Relaxed surfaces of NbSi2 (Fddd)

Miller indices refer to the conventional cell with roughly a = 8.3 Å, b = 4.8 Å, c = 8.8 Å. A slab's termination, or an adsorbate's site, needn't be the most stable one. Unless it was free, the lattice is the bulk crystal's, which may come from another functional.

A (311) slab with H added as an adsorbate (HNb16Si32), relaxed in RPBE with the first 24 atoms held:
49
Lattice="3.519 7.6514 0 -9.97 0 0 0 0 22.6673" pbc="T T F"
Si -6.465 6.099 6.238
Si -1.48 6.099 6.238
Si -8.756 1.11 6.314
Si -3.771 1.11 6.314
Nb -7.584 3.556 6.468
Nb -2.599 3.556 6.468
Si -6.289 1.322 6.701
Si -1.304 1.322 6.701
Si -5.098 4.078 6.775
Si -0.113 4.078 6.775
Nb -3.961 6.512 6.949
Nb 1.024 6.512 6.949
Si -3.843 2.49 8.502
Si 1.142 2.49 8.502
Nb -9.96 0.01 8.608
Nb -4.975 0.01 8.608
Si -2.613 5.181 8.713
Si 2.372 5.181 8.713
Si -5.111 5.42 9.089
Si -0.126 5.42 9.089
Si -7.47 0.456 9.237
Si -2.485 0.456 9.237
Nb -6.332 2.951 9.158
Nb -1.347 2.951 9.158
Si -2.648 6.644 10.924
Si 2.346 6.649 10.921
Nb -3.777 4.131 10.985
Nb 1.215 4.163 11.025
Si -5.007 1.663 11.077
Si -0.02 1.679 11.071
Si -7.505 1.913 11.449
Si -2.522 1.912 11.446
Si -6.252 4.563 11.643
Nb -5.143 7.081 11.613
Nb -0.151 7.076 11.568
Si -1.291 4.602 11.66
Nb -6.158 0.589 13.22
Nb -1.186 0.618 13.197
Si -5.026 3.044 13.378
Si -0.045 3.031 13.374
Si -3.769 5.747 13.387
Si 1.169 5.766 13.487
Nb -7.529 3.488 13.673
Nb -2.54 3.537 13.71
Si -8.661 1.044 13.941
Si -3.66 0.997 13.923
Si -6.369 5.995 13.877
Si -1.349 5.99 13.869
H -5.998 5.997 15.345
